Relaxed point defects in GaAl3Sb4 (Pmn21)

Each is one defect in a periodic cell, named by the atoms that it adds and removes. Nearby atoms may have rearranged, and its site needn't be the most stable one. Unless it was free, the lattice is the bulk crystal's, which may come from another functional.

One Sb vacancy (Al18Ga6Sb23, charge +3), relaxed in r2SCAN+rVV10:
47
Lattice="0 7.4993 -7.1434 8.6609 0 -7.1434 -8.6609 -7.4993 -7.1434" pbc="T T T"
Sb -0.05 1.319 -18.854
Al -0.03 -1.198 -17.883
Al 2.178 2.003 -17.724
Sb -4.367 -1.286 -15.214
Sb -0.092 -1.187 -15.206
Sb 2.161 2.475 -15.151
Al 2.12 -2.529 -14.964
Ga -0.053 -6.286 -14.352
Al -2.21 -2.528 -14.352
Al -4.308 1.206 -14.329
Al 4.34 1.229 -14.287
Ga -0.013 1.268 -14.273
Al 6.501 4.979 -14.265
Sb -2.194 -2.538 -11.688
Sb -4.242 1.279 -11.67
Sb -4.31 -6.251 -11.607
Sb -6.499 -2.464 -11.588
Sb 0.064 1.29 -11.639
Sb 4.32 1.288 -11.635
Sb 2.191 5.011 -11.646
Sb 6.47 5.023 -11.612
Ga -4.31 -1.224 -10.756
Al -6.471 -5.006 -10.729
Al -2.186 -4.997 -10.674
Al 6.527 2.523 -10.722
Ga 4.326 6.264 -10.717
Al -2.123 2.492 -10.634
Al 2.193 2.543 -10.644
Al -0.428 -1.011 -10.548
Ga 4.777 -1.005 -10.523
Sb -6.511 -5.119 -8.052
Sb -4.282 -1.249 -8.085
Sb 6.488 2.472 -8.068
Sb -2.149 -5.019 -8.033
Sb 4.33 -1.26 -7.983
Sb -0.032 -1.233 -7.982
Sb -2.146 2.472 -7.996
Sb 2.152 2.485 -8.002
Sb -0.011 6.222 -8.045
Al 2.142 -2.504 -7.17
Al -2.184 -2.538 -7.128
Ga 0.005 1.269 -7.093
Al 4.322 1.264 -7.115
Al 2.137 4.995 -7.123
Sb -2.113 -2.543 -4.47
Sb 0.012 1.269 -4.466
Al 0.053 -1.228 -3.561

One Sb vacancy (Al18Ga6Sb23, charge -3), loosely relaxed in r2SCAN+rVV10:
47
Lattice="0 7.4993 -7.1434 8.6609 0 -7.1434 -8.6609 -7.4993 -7.1434" pbc="T T T"
Al 0.071 0.778 -18.654
Al 2.1 2.179 -17.876
Sb -0.02 -1.234 -15.419
Sb -4.32 -1.315 -15.188
Sb 2.161 2.434 -15.178
Al -2.077 -2.514 -14.288
Al 2.041 -2.518 -14.309
Al -4.341 1.22 -14.286
Al 4.311 1.172 -14.274
Ga 0.005 1.129 -14.248
Al 6.484 4.959 -14.204
Ga 0.016 -6.395 -14.032
Sb -4.427 -6.219 -11.578
Sb -2.123 -2.737 -11.598
Sb 2.156 -2.684 -11.611
Sb -6.718 -2.164 -11.577
Sb -4.225 1.171 -11.599
Sb 0.039 1.154 -11.582
Sb 4.367 1.212 -11.589
Sb 2.152 4.968 -11.608
Sb 6.665 5.237 -11.552
Ga -4.312 -1.391 -10.781
Al -2.016 -5.365 -10.731
Al -6.551 -4.782 -10.728
Al -0.005 -1.384 -10.699
Ga 4.284 -1.329 -10.693
Al 2.179 2.45 -10.695
Al -2.104 2.465 -10.702
Al 6.494 2.645 -10.705
Ga 4.342 6.216 -10.731
Sb -4.369 -1.335 -8.074
Sb -0.021 6.185 -8.092
Sb -6.554 -5.062 -8.041
Sb -2.136 -5.073 -8.035
Sb -0.019 -1.292 -8.016
Sb 4.326 -1.296 -8.029
Sb -2.171 2.449 -8.026
Sb 6.567 2.433 -8.019
Sb 2.169 2.471 -8.019
Al -2.208 -2.565 -7.147
Al 2.153 -2.56 -7.133
Ga -0.003 1.225 -7.119
Al 4.35 1.237 -7.112
Al 2.153 4.999 -7.078
Sb -2.17 -2.51 -4.47
Sb -0.011 1.322 -4.466
Al -0.004 -1.222 -3.584

One Sb vacancy (Al18Ga6Sb23, charge +1), relaxed in r2SCAN+rVV10:
47
Lattice="0 7.4993 -7.1434 8.6609 0 -7.1434 -8.6609 -7.4993 -7.1434" pbc="T T T"
Al -0.055 -0.617 -17.87
Al 1.99 2.282 -17.853
Sb -4.335 -1.283 -15.203
Sb -0.006 -1.175 -15.213
Sb 2.103 2.456 -15.189
Ga -0.005 -6.245 -14.884
Al -2.137 -2.462 -14.273
Al 2.129 -2.461 -14.293
Al -4.292 1.198 -14.274
Al 4.291 1.216 -14.299
Al 6.443 5.021 -14.249
Ga -0.014 1.244 -14.142
Sb -4.217 -6.192 -11.602
Sb -2.083 -2.702 -11.602
Sb 2.125 -2.631 -11.619
Sb -6.609 -2.277 -11.578
Sb -4.362 1.139 -11.587
Sb 4.317 1.232 -11.622
Sb 2.178 4.996 -11.633
Sb 6.558 5.207 -11.587
Sb -0.028 1.244 -11.518
Al -6.458 -4.854 -10.759
Al 6.528 2.596 -10.78
Al -1.805 -5.304 -10.722
Ga -4.278 -1.378 -10.704
Al -0.002 -1.293 -10.695
Ga 4.323 -1.306 -10.724
Al -2.222 2.499 -10.652
Al 2.173 2.503 -10.669
Ga 4.296 6.293 -10.721
Sb -2.113 -5.054 -8.05
Sb -6.418 -4.968 -8.07
Sb 4.302 -1.274 -8.075
Sb 6.428 2.546 -8.096
Sb -0.008 6.169 -8.07
Sb -4.319 -1.297 -8.048
Sb -0.016 -1.246 -8.029
Sb -2.184 2.499 -7.985
Sb 2.153 2.502 -7.996
Al -2.16 -2.536 -7.152
Al 2.133 -2.517 -7.164
Ga -0.017 1.247 -7.134
Al 4.306 1.213 -7.129
Al 2.179 5.016 -7.088
Sb -2.18 -2.522 -4.481
Sb 0.046 1.287 -4.479
Al 0.002 -1.249 -3.612

One Sb vacancy (Al18Ga6Sb23, charge -1), loosely relaxed in r2SCAN+rVV10:
47
Lattice="0 7.4993 -7.1434 8.6609 0 -7.1434 -8.6609 -7.4993 -7.1434" pbc="T T T"
Al -0.006 -0.467 -18.021
Al 1.616 2.157 -17.941
Sb -0.008 -1.179 -15.31
Sb 2.102 2.441 -15.254
Sb -4.335 -1.275 -15.204
Al -2.129 -2.535 -14.354
Al 2.113 -2.53 -14.365
Al 4.28 1.218 -14.308
Al -4.347 1.254 -14.314
Al 6.515 5.03 -14.294
Ga -0.01 1.226 -14.182
Ga 0.075 -6.343 -13.665
Sb 2.092 -2.682 -11.667
Sb -4.151 -6.166 -11.619
Sb -2.088 -2.673 -11.65
Sb -6.619 -2.292 -11.625
Sb -4.494 1.195 -11.615
Sb 4.343 1.244 -11.619
Sb 2.184 5.019 -11.65
Sb 6.595 5.228 -11.609
Sb -0.05 1.259 -11.547
Ga -4.303 -1.333 -10.757
Al -1.658 -5.275 -10.722
Al -6.444 -4.879 -10.709
Al 0.003 -1.288 -10.741
Ga 4.297 -1.33 -10.727
Al -2.287 2.493 -10.692
Al 2.175 2.516 -10.696
Al 6.594 2.589 -10.681
Ga 4.33 6.317 -10.729
Sb -2.124 -5.046 -8.058
Sb -4.336 -1.294 -8.082
Sb -0.007 -1.257 -8.065
Sb 4.316 -1.27 -8.068
Sb -0.017 6.323 -8.075
Sb -6.567 -5.06 -8.047
Sb 6.655 2.416 -8.009
Sb -2.185 2.491 -8.017
Sb 2.182 2.5 -8.022
Al -2.169 -2.532 -7.177
Al 2.141 -2.542 -7.185
Ga 0.001 1.245 -7.17
Al 4.393 1.269 -7.167
Al 2.111 5.035 -7.162
Sb -2.173 -2.51 -4.5
Sb 0.066 1.287 -4.523
Al 0.006 -1.229 -3.58

One Sb vacancy (Al18Ga6Sb23, charge -2, atomic moments summing to 0.4 μB), loosely relaxed in r2SCAN+rVV10:
47
Lattice="0 7.4993 -7.1434 8.6609 0 -7.1434 -8.6609 -7.4993 -7.1434" pbc="T T T"
Al 0.035 0.288 -18.506
Al 1.964 2.142 -17.866
Sb -0.013 -1.187 -15.451
Sb -4.319 -1.304 -15.191
Sb 2.142 2.436 -15.185
Al -2.068 -2.505 -14.316
Al 2.033 -2.516 -14.326
Al -4.338 1.227 -14.295
Al 4.3 1.176 -14.281
Ga -0.002 1.148 -14.219
Al 6.497 4.98 -14.248
Ga 0.014 -6.458 -13.904
Sb -4.356 -6.173 -11.584
Sb -2.109 -2.718 -11.615
Sb 2.124 -2.696 -11.624
Sb -6.703 -2.189 -11.608
Sb -4.302 1.173 -11.602
Sb 0.013 1.195 -11.566
Sb 4.375 1.243 -11.594
Sb 2.185 4.993 -11.632
Sb 6.669 5.298 -11.587
Ga -4.316 -1.369 -10.761
Al -1.909 -5.344 -10.725
Al -6.551 -4.804 -10.684
Al -0.003 -1.345 -10.702
Ga 4.288 -1.321 -10.703
Al -2.16 2.478 -10.689
Al 2.185 2.482 -10.699
Al 6.555 2.658 -10.676
Ga 4.344 6.282 -10.724
Sb -4.37 -1.336 -8.069
Sb -0.021 6.2 -8.13
Sb -6.585 -5.076 -7.998
Sb -2.127 -5.066 -8.041
Sb -0.015 -1.275 -8.024
Sb 4.329 -1.278 -8.043
Sb 6.609 2.427 -7.99
Sb -2.18 2.455 -8.014
Sb 2.173 2.479 -8.024
Al -2.195 -2.556 -7.159
Al 2.156 -2.547 -7.157
Ga 0 1.237 -7.136
Al 4.36 1.255 -7.125
Al 2.136 5.007 -7.124
Sb -2.179 -2.514 -4.484
Sb 0.011 1.311 -4.485
Al 0.004 -1.232 -3.615

One Ga vacancy (Al18Ga5Sb24, charge -3), relaxed in r2SCAN+rVV10:
47
Lattice="0 7.4993 -7.1434 8.6609 0 -7.1434 -8.6609 -7.4993 -7.1434" pbc="T T T"
Al 0.01 -1.115 -17.859
Al 2.057 2.434 -17.874
Sb -0.014 -1.295 -15.174
Sb -4.362 -1.238 -15.182
Sb 2.155 2.472 -15.192
Al -2.223 -2.611 -14.359
Al -4.442 1.322 -14.351
Al 2.164 -2.615 -14.348
Ga -0.015 1.209 -14.292
Al 4.319 1.223 -14.281
Al 6.591 5.018 -14.32
Sb 0.002 -6.241 -11.894
Sb -4.308 -6.225 -11.634
Sb -6.515 -2.476 -11.648
Sb -2.174 -2.525 -11.648
Sb 2.186 -2.522 -11.638
Sb 4.358 1.248 -11.604
Sb -4.359 1.264 -11.644
Sb 0.005 1.265 -11.625
Sb 2.179 5.03 -11.612
Sb 6.526 5.01 -11.619
Ga -4.33 -1.252 -10.756
Al -2.053 -5.067 -10.728
Al 0.002 -1.265 -10.743
Ga 4.322 -1.259 -10.687
Al -2.189 2.499 -10.719
Al 2.185 2.509 -10.702
Ga 4.369 6.274 -10.707
Al -6.445 -4.961 -10.622
Al 6.499 2.53 -10.588
Sb -4.349 -1.27 -8.077
Sb -0.003 -1.252 -8.051
Sb -6.724 -5.123 -7.988
Sb -2.165 -5.031 -8.044
Sb 4.353 -1.259 -8.026
Sb 6.711 2.356 -7.953
Sb -2.169 2.475 -8.04
Sb 2.159 2.481 -8.026
Sb -0.034 6.495 -7.959
Al -2.182 -2.516 -7.151
Al 4.408 1.314 -7.19
Al 2.039 5.046 -7.21
Al 2.167 -2.508 -7.143
Ga -0.007 1.249 -7.1
Sb -2.155 -2.473 -4.468
Sb 0.019 1.274 -4.444
Al 0.013 -1.243 -3.451

One Ga vacancy (Al18Ga5Sb24, charge -2, atomic moments summing to 0.5 μB), loosely relaxed in r2SCAN+rVV10:
47
Lattice="0 7.4993 -7.1434 8.6609 0 -7.1434 -8.6609 -7.4993 -7.1434" pbc="T T T"
Al -0.006 -1.123 -17.853
Al 2.068 2.431 -17.877
Sb -4.305 -1.275 -15.185
Sb 0.014 -1.293 -15.18
Sb 2.144 2.469 -15.194
Al -2.139 -2.627 -14.312
Al 2.189 -2.625 -14.343
Ga -0.006 1.205 -14.266
Al 4.32 1.233 -14.29
Al -4.375 1.295 -14.332
Al 6.516 5.043 -14.283
Sb 0.002 -6.24 -11.899
Sb -4.306 -6.23 -11.61
Sb -6.516 -2.468 -11.614
Sb -2.165 -2.53 -11.624
Sb 2.182 -2.527 -11.642
Sb 4.339 1.24 -11.613
Sb -4.343 1.259 -11.634
Sb 0.003 1.263 -11.612
Sb 2.165 5.026 -11.607
Sb 6.508 5.008 -11.589
Al -2.055 -5.074 -10.715
Al 0.01 -1.264 -10.742
Ga 4.309 -1.264 -10.7
Ga -4.325 -1.249 -10.75
Al -2.184 2.504 -10.717
Al 2.177 2.511 -10.706
Ga 4.345 6.263 -10.703
Al -6.448 -4.972 -10.627
Al 6.505 2.487 -10.65
Sb -4.333 -1.272 -8.08
Sb -0.004 -1.228 -8.058
Sb -6.674 -5.155 -7.994
Sb -2.137 -5.023 -8.042
Sb 4.295 -1.248 -8.037
Sb 6.651 2.307 -8
Sb -2.164 2.509 -8.041
Sb 2.145 2.569 -8.034
Sb -0.078 6.473 -8.005
Al -2.166 -2.505 -7.156
Al 4.35 1.299 -7.153
Al 2.085 5.118 -7.153
Al 2.133 -2.514 -7.139
Ga 0.005 1.274 -7.133
Sb -2.174 -2.478 -4.476
Sb 0.035 1.283 -4.488
Al -0.013 -1.228 -3.515

One Al vacancy (Al17Ga6Sb24, charge -3), relaxed in r2SCAN+rVV10:
47
Lattice="0 7.4993 -7.1434 8.6609 0 -7.1434 -8.6609 -7.4993 -7.1434" pbc="T T T"
Sb 0.037 1.257 -18.761
Al 2.178 2.63 -17.868
Al 0.029 -1.224 -17.723
Sb -4.326 -1.255 -15.172
Sb 2.141 2.445 -15.18
Sb 0.244 -1.391 -15.075
Ga -0.063 1.134 -14.36
Al -4.452 1.311 -14.351
Ga 0.081 -6.233 -14.306
Al -2.074 -2.425 -14.336
Al 4.312 1.113 -14.336
Al 6.493 4.968 -14.271
Sb 2.194 -2.483 -11.906
Sb 0.002 1.241 -11.66
Sb -4.323 -6.235 -11.61
Sb -6.452 -2.476 -11.586
Sb -2.138 -2.454 -11.638
Sb 4.344 1.211 -11.631
Sb -4.356 1.258 -11.646
Sb 2.19 5.021 -11.614
Sb 6.528 5.015 -11.594
Al -2.168 2.502 -10.758
Al -2.131 -4.97 -10.717
Al 0.125 -1.3 -10.746
Ga 4.228 -1.319 -10.717
Al 2.173 2.484 -10.742
Al 6.487 2.492 -10.696
Ga 4.359 6.261 -10.688
Al -6.476 -4.994 -10.602
Ga -4.269 -1.21 -10.602
Sb 0.003 -1.263 -8.055
Sb -2.192 2.467 -8.064
Sb 2.151 2.478 -8.051
Sb -2.187 -4.973 -8.035
Sb -6.554 -4.759 -7.96
Sb -4.565 -1.403 -7.984
Sb 4.339 -1.28 -8.045
Sb 6.519 2.497 -8.021
Sb -0.009 6.231 -8.035
Al 2.156 -2.535 -7.151
Al -2.259 -2.412 -7.197
Ga -0.027 1.234 -7.147
Al 4.333 1.237 -7.141
Al 2.161 4.994 -7.113
Sb -2.186 -2.465 -4.492
Sb 0.024 1.28 -4.476
Al -0.007 -1.242 -3.569

One Al vacancy (Al17Ga6Sb24, charge -2, atomic moments summing to 0.5 μB), loosely relaxed in r2SCAN+rVV10:
47
Lattice="0 7.4993 -7.1434 8.6609 0 -7.1434 -8.6609 -7.4993 -7.1434" pbc="T T T"
Sb 0.017 1.258 -18.741
Al 2.159 2.625 -17.872
Al 0.048 -1.261 -17.801
Sb -4.322 -1.186 -15.185
Sb 2.176 2.454 -15.192
Sb 0.162 -1.408 -15.136
Ga 0.035 -6.227 -14.28
Al -2.122 -2.466 -14.288
Ga 0.029 1.141 -14.305
Al 4.346 1.107 -14.334
Al -4.422 1.362 -14.303
Al 6.497 4.977 -14.282
Sb 2.192 -2.472 -11.906
Sb -4.343 -6.237 -11.6
Sb -6.427 -2.477 -11.63
Sb -2.143 -2.462 -11.607
Sb 0.015 1.238 -11.634
Sb 4.344 1.217 -11.638
Sb -4.355 1.27 -11.62
Sb 2.187 5.019 -11.6
Sb 6.514 5.01 -11.601
Al -2.163 2.509 -10.755
Al -2.157 -4.984 -10.71
Al 0.115 -1.305 -10.729
Ga 4.236 -1.306 -10.718
Al 2.185 2.489 -10.739
Al 6.48 2.49 -10.701
Ga 4.354 6.264 -10.696
Al -6.506 -4.982 -10.644
Ga -4.278 -1.211 -10.604
Sb -2.171 2.467 -8.07
Sb 2.157 2.49 -8.057
Sb -2.144 -5.017 -8.034
Sb -6.597 -4.77 -7.989
Sb -4.545 -1.429 -7.99
Sb 0.014 -1.259 -8.049
Sb 4.328 -1.284 -8.049
Sb 6.477 2.488 -8.024
Sb 0.002 6.252 -8.04
Al -2.214 -2.446 -7.179
Ga -0.009 1.242 -7.153
Al 2.16 -2.536 -7.127
Al 4.306 1.227 -7.131
Al 2.182 5.008 -7.146
Sb -2.176 -2.465 -4.485
Sb 0.005 1.277 -4.486
Al -0.004 -1.234 -3.571

One interstitial Sb atom (Al18Ga6Sb25, charge +1), relaxed in r2SCAN+rVV10:
49
Lattice="0 7.4993 -7.1434 8.6609 0 -7.1434 -8.6609 -7.4993 -7.1434" pbc="T T T"
Sb -0.073 1.111 -18.765
Al -0.053 -1.369 -17.883
Al 2.045 2.364 -17.802
Sb -4.296 -1.265 -15.166
Sb -0.082 -1.162 -15.241
Sb 2.175 2.527 -15.162
Al 2.021 -2.569 -14.516
Ga 0.01 -6.271 -14.273
Al -4.308 1.243 -14.261
Ga 0.008 1.301 -14.271
Al 6.532 4.963 -14.279
Al -2.157 -2.488 -14.216
Al 4.334 1.284 -14.238
Sb 0.942 -3.013 -12.074
Sb -4.26 -6.29 -11.613
Sb -6.484 -2.51 -11.578
Sb 4.352 1.164 -11.581
Sb -4.275 1.309 -11.563
Sb 0.082 1.295 -11.628
Sb 6.493 4.884 -11.624
Sb 2.359 4.989 -11.613
Sb -2.274 -2.425 -11.529
Al -6.424 -5.045 -10.759
Al -2.152 -4.981 -10.671
Al 6.511 2.419 -10.663
Al 2.244 2.499 -10.661
Al -2.039 2.551 -10.669
Ga 4.459 6.237 -10.667
Ga -4.418 -1.26 -10.578
Ga 4.639 -1.279 -10.633
Al -0.098 -1.119 -10.602
Sb -6.487 -5.107 -8.116
Sb -2.147 -4.966 -7.997
Sb 4.393 -1.266 -8.035
Sb 0.038 -1.215 -7.978
Sb -2.12 2.458 -8.016
Sb 2.198 2.498 -7.999
Sb 6.549 2.51 -8.002
Sb 0.05 6.231 -7.995
Sb -4.334 -1.242 -7.926
Al 2.21 -2.465 -7.132
Al 4.379 1.245 -7.132
Ga 0.041 1.268 -7.097
Al 2.206 5.004 -7.099
Al -2.109 -2.482 -7.044
Sb -4.921 -3.168 -5.114
Sb 0.048 1.27 -4.461
Sb -1.79 -2.428 -4.386
Al 0.324 -1.176 -3.491

One interstitial Sb atom (Al18Ga6Sb25, charge +3), loosely relaxed in r2SCAN+rVV10:
49
Lattice="0 7.4993 -7.1434 8.6609 0 -7.1434 -8.6609 -7.4993 -7.1434" pbc="T T T"
Sb -0.007 1.297 -18.729
Al -0.031 -1.206 -17.885
Al 2.139 2.517 -17.818
Sb -4.362 -1.384 -15.271
Sb -0.145 -1.153 -15.235
Sb 2.156 2.494 -15.174
Al -2.198 -2.533 -14.298
Al 1.956 -2.398 -14.344
Al -4.348 1.053 -14.342
Al 6.499 4.993 -14.291
Ga -0.066 -6.278 -14.221
Ga 0.009 1.295 -14.233
Al 4.33 1.306 -14.232
Sb -4.319 -6.241 -11.626
Sb -6.533 -2.461 -11.626
Sb -2.151 -2.479 -11.641
Sb 2.149 -2.431 -11.585
Sb -4.313 1.232 -11.565
Sb 0.04 1.338 -11.621
Sb 4.351 1.298 -11.591
Sb 2.182 5.034 -11.629
Sb 6.488 5.034 -11.64
Ga 4.344 6.27 -10.764
Al -6.448 -4.965 -10.743
Al -2.196 -4.972 -10.73
Ga -4.339 -1.407 -10.71
Ga 4.346 -1.152 -10.66
Al -0.082 -1.131 -10.716
Al -2.113 2.531 -10.659
Al 6.516 2.55 -10.711
Al 2.205 2.555 -10.686
Sb 0.138 -1.171 -8.09
Sb 6.522 2.485 -8.053
Sb -6.548 -5.023 -8.034
Sb -2.148 -4.983 -8.036
Sb 4.352 -1.257 -8.037
Sb -4.346 -1.214 -8.046
Sb -2.134 2.479 -8.014
Sb 2.189 2.499 -8.038
Sb -0.01 6.258 -8.029
Al -2.004 -2.368 -7.201
Al 2.21 -2.507 -7.135
Al 4.343 1.248 -7.145
Ga 0.047 1.303 -7.13
Al 2.122 4.981 -7.147
Sb -4.327 -3.757 -6.1
Sb 0.019 1.341 -4.486
Sb -2.117 -2.412 -4.441
Al 0.127 -1.121 -3.537

One interstitial Sb atom (Al18Ga6Sb25, charge -1), relaxed in r2SCAN+rVV10:
49
Lattice="0 7.4993 -7.1434 8.6609 0 -7.1434 -8.6609 -7.4993 -7.1434" pbc="T T T"
Sb -0.065 1.098 -18.687
Al -0.133 -1.371 -17.871
Al 2.111 2.47 -17.86
Sb -4.368 -1.289 -15.184
Sb -0.057 -1.229 -15.229
Sb 2.106 2.536 -15.204
Al 2.095 -2.514 -14.278
Al -4.397 1.223 -14.257
Ga -0.054 1.26 -14.313
Al 4.271 1.277 -14.31
Al 6.47 4.997 -14.305
Ga -0.02 -6.226 -14.193
Al -2.191 -2.479 -14.223
Sb 0.705 -3.055 -12.022
Sb 3.576 -3.053 -11.936
Sb -4.352 -6.297 -11.576
Sb -6.621 -2.59 -11.593
Sb -2.425 -2.514 -11.555
Sb -4.396 1.108 -11.59
Sb -0.048 1.295 -11.648
Sb 4.304 1.296 -11.633
Sb 6.416 4.923 -11.643
Sb 2.235 4.995 -11.646
Al -6.537 -5.074 -10.706
Al -2.192 -5.033 -10.668
Ga -4.537 -1.324 -10.659
Al -2.249 2.504 -10.741
Al 2.127 2.499 -10.699
Al 6.455 2.475 -10.659
Ga 4.346 6.213 -10.684
Al -0.291 -1.135 -10.631
Ga 4.545 -1.092 -10.639
Sb -6.54 -5.021 -8.062
Sb -2.201 2.497 -8.07
Sb -2.228 -4.983 -7.988
Sb -4.404 -1.239 -8.027
Sb -0.082 -1.235 -8.001
Sb 4.319 -1.214 -8.032
Sb 2.114 2.48 -8.027
Sb 6.491 2.51 -7.992
Sb -0.011 6.283 -7.994
Al 2.127 -2.459 -7.179
Ga -0.064 1.255 -7.125
Al 4.308 1.27 -7.097
Al 2.119 4.984 -7.11
Al -2.249 -2.481 -7.035
Sb -0.053 1.247 -4.474
Sb -1.945 -2.441 -4.374
Al 0.182 -1.205 -3.5

One interstitial Sb atom (Al18Ga6Sb25, charge -3), relaxed in r2SCAN+rVV10:
49
Lattice="0 7.4993 -7.1434 8.6609 0 -7.1434 -8.6609 -7.4993 -7.1434" pbc="T T T"
Sb 0.105 1.206 -18.641
Al -0.085 -1.288 -17.867
Al 2.625 2.849 -17.682
Sb -4.283 -1.242 -15.217
Sb 0.045 -1.232 -15.213
Sb 2.197 2.493 -15.097
Al -4.313 1.3 -14.363
Ga 0 1.255 -14.279
Al 6.535 5.029 -14.3
Ga 0.1 -6.196 -14.159
Al -2.109 -2.461 -14.234
Al 2.26 -2.364 -14.219
Al 4.411 1.313 -14.235
Sb 0.926 -3.381 -12.048
Sb 2.669 -0.884 -11.941
Sb -4.272 -6.252 -11.687
Sb -6.558 -2.466 -11.661
Sb -4.247 1.29 -11.705
Sb -2.325 -2.427 -11.582
Sb -0.06 1.344 -11.624
Sb 4.523 1.378 -11.587
Sb 6.464 5.016 -11.64
Sb 2.151 5.052 -11.595
Al -6.401 -4.976 -10.769
Al -2.107 -4.995 -10.775
Ga -4.436 -1.184 -10.784
Al 0.034 -1.21 -10.79
Al 2.244 2.503 -10.814
Al -2.153 2.675 -10.828
Al 6.655 2.587 -10.673
Ga 4.323 6.269 -10.732
Ga 4.068 -2.535 -10.455
Sb -4.263 -1.17 -8.165
Sb -2.122 -4.97 -8.096
Sb -6.449 -4.909 -8.104
Sb 0.1 -1.257 -8.118
Sb 4.387 -1.265 -8.105
Sb -2.113 2.549 -8.144
Sb 2.212 2.506 -8.118
Sb 0.032 6.323 -8.05
Sb 6.616 2.531 -8.006
Al -2.122 -2.438 -7.206
Ga 0.029 1.262 -7.238
Al 4.396 1.254 -7.23
Al 2.18 5.017 -7.193
Al 2.248 -2.472 -7.104
Sb 0.088 1.325 -4.556
Sb -2.163 -2.295 -4.532
Al 0.01 -1.163 -3.577

One interstitial Sb atom (Al18Ga6Sb25, charge +2, atomic moments summing to 0.5 μB), relaxed in r2SCAN+rVV10:
49
Lattice="0 7.4993 -7.1434 8.6609 0 -7.1434 -8.6609 -7.4993 -7.1434" pbc="T T T"
Sb -0.019 1.309 -18.738
Al -0.01 -1.198 -17.882
Al 2.137 2.528 -17.822
Sb -4.337 -1.353 -15.262
Sb -0.098 -1.185 -15.226
Sb 2.131 2.496 -15.17
Al 1.995 -2.498 -14.352
Al -4.439 1.104 -14.365
Al -2.183 -2.527 -14.301
Al 6.506 4.986 -14.299
Ga -0.113 -6.286 -14.238
Ga -0.014 1.272 -14.239
Al 4.306 1.298 -14.229
Sb -4.336 -6.241 -11.626
Sb -6.501 -2.452 -11.612
Sb -2.14 -2.473 -11.641
Sb 2.177 -2.428 -11.595
Sb -4.32 1.25 -11.574
Sb 0.026 1.333 -11.621
Sb 4.341 1.292 -11.586
Sb 2.208 5.048 -11.621
Sb 6.518 5.03 -11.642
Al -6.49 -4.97 -10.772
Ga 4.375 6.263 -10.762
Al -2.207 -4.967 -10.731
Ga -4.313 -1.363 -10.698
Ga 4.405 -1.179 -10.681
Al -0.049 -1.145 -10.724
Al 6.51 2.545 -10.709
Al -2.123 2.569 -10.687
Al 2.192 2.559 -10.689
Sb -6.644 -5.073 -8.098
Sb 0.122 -1.179 -8.095
Sb 6.469 2.481 -8.051
Sb -2.168 -4.98 -8.037
Sb 4.356 -1.261 -8.046
Sb -4.324 -1.227 -8.03
Sb -2.17 2.478 -8.033
Sb 2.148 2.507 -8.034
Sb 0.015 6.247 -7.99
Al 2.203 -2.498 -7.132
Al -1.983 -2.379 -7.103
Al 4.3 1.244 -7.148
Ga 0.002 1.293 -7.143
Al 2.156 4.991 -7.127
Sb -4.295 -3.737 -6.141
Sb -0.002 1.329 -4.507
Sb -1.997 -2.366 -4.384
Al 0.169 -1.1 -3.481

One interstitial Sb atom (Al18Ga6Sb25, charge -2, atomic moments summing to 0.4 μB), loosely relaxed in r2SCAN+rVV10:
49
Lattice="0 7.4993 -7.1434 8.6609 0 -7.1434 -8.6609 -7.4993 -7.1434" pbc="T T T"
Sb 0.146 1.22 -18.651
Al -0.085 -1.28 -17.903
Al 2.523 2.814 -17.727
Sb 0.015 -1.2 -15.255
Sb -4.285 -1.252 -15.2
Sb 2.197 2.509 -15.116
Al 2.228 -2.381 -14.367
Al -4.306 1.278 -14.34
Ga 0.017 1.268 -14.289
Al 6.516 5.03 -14.301
Ga 0.096 -6.206 -14.171
Al -2.098 -2.464 -14.235
Al 4.409 1.342 -14.234
Sb 0.928 -3.308 -12.177
Sb 2.681 -0.876 -12.013
Sb -4.245 -6.245 -11.685
Sb -4.263 1.288 -11.68
Sb -6.54 -2.48 -11.644
Sb -2.283 -2.43 -11.566
Sb 0.026 1.357 -11.632
Sb 4.509 1.412 -11.586
Sb 6.445 5.023 -11.644
Sb 2.139 5.097 -11.585
Al -6.399 -4.997 -10.78
Al -2.078 -5.007 -10.76
Al 0.016 -1.192 -10.767
Al -2.129 2.617 -10.797
Al 2.274 2.581 -10.775
Ga -4.427 -1.185 -10.746
Al 6.657 2.598 -10.665
Ga 4.324 6.291 -10.712
Ga 4.01 -2.569 -10.444
Sb -6.444 -4.957 -8.119
Sb -2.123 -4.988 -8.085
Sb 0.097 -1.257 -8.097
Sb 4.376 -1.261 -8.116
Sb -4.232 -1.167 -8.12
Sb -2.1 2.543 -8.125
Sb 2.209 2.509 -8.091
Sb 6.618 2.529 -7.999
Sb 0.025 6.311 -8.033
Al -2.107 -2.472 -7.183
Ga 0.031 1.259 -7.216
Al 4.398 1.252 -7.227
Al 2.18 5.016 -7.174
Al 2.253 -2.466 -7.09
Sb -2.191 -2.36 -4.516
Sb 0.074 1.314 -4.544
Al -0.033 -1.164 -3.557
